Relaxed structures from a DFT study of a free-standing (112) film of 10 cation layers cut from anatase (I41/amd) TiO2; bare

They can include metastable forms, forms that only their symmetry keeps from distorting, and reference structures, such as a clean host or a free molecule. Many lattices were held, and may come from another functional. Learned potentials proposed many of the starting structures, and made any amorphous part.

A film (40 O and 20 Ti atoms), relaxed in r2SCAN+rVV10:
60
Lattice="5.3382 0 0 0 5.4615 0 0 0 36.8" pbc="T T F"
O 1.412 0.17 7.009
O 2.575 2.9 7.011
Ti 1.528 1.686 7.985
Ti 2.455 4.417 7.985
O 2.693 0.846 9.015
O 1.288 3.577 9.013
O 5.307 1.497 9.223
O 4.012 4.228 9.224
Ti 4.079 0.43 10.268
Ti 5.243 3.16 10.268
O 3.982 2.163 11.238
O 0.002 4.894 11.237
O 2.684 0.089 11.627
O 1.299 2.82 11.627
Ti 2.618 1.801 12.59
Ti 1.365 4.532 12.589
O 1.322 0.808 13.56
O 2.662 3.539 13.56
O 3.99 1.499 13.941
O 5.332 4.23 13.94
Ti 5.31 0.488 14.912
Ti 4.014 3.218 14.911
O 5.333 2.223 15.879
O 3.991 4.953 15.879
O 1.322 0.184 16.269
O 2.664 2.915 16.269
Ti 1.337 1.911 17.237
Ti 2.65 4.642 17.238
O 2.662 0.911 18.206
O 1.326 3.641 18.207
O 5.331 1.608 18.594
O 3.995 4.338 18.594
Ti 4.006 0.607 19.563
Ti 5.319 3.337 19.563
O 3.991 2.334 20.531
O 5.334 5.065 20.53
O 2.664 0.296 20.921
O 1.323 3.027 20.921
Ti 2.642 2.031 21.888
Ti 1.345 4.762 21.889
O 1.322 1.02 22.859
O 2.664 3.75 22.86
O 3.992 1.712 23.24
O 5.331 4.443 23.24
Ti 5.288 0.72 24.21
Ti 4.035 3.451 24.21
O 0.016 2.432 25.172
O 3.969 5.163 25.173
O 1.313 0.358 25.563
O 2.672 3.089 25.563
Ti 1.41 2.093 26.532
Ti 2.575 4.824 26.532
O 2.638 1.025 27.578
O 1.345 3.755 27.577
O 0.022 1.678 27.784
O 3.959 4.408 27.786
Ti 4.197 0.838 28.815
Ti 5.125 3.568 28.815
O 4.082 2.354 29.791
O 5.244 5.086 29.789
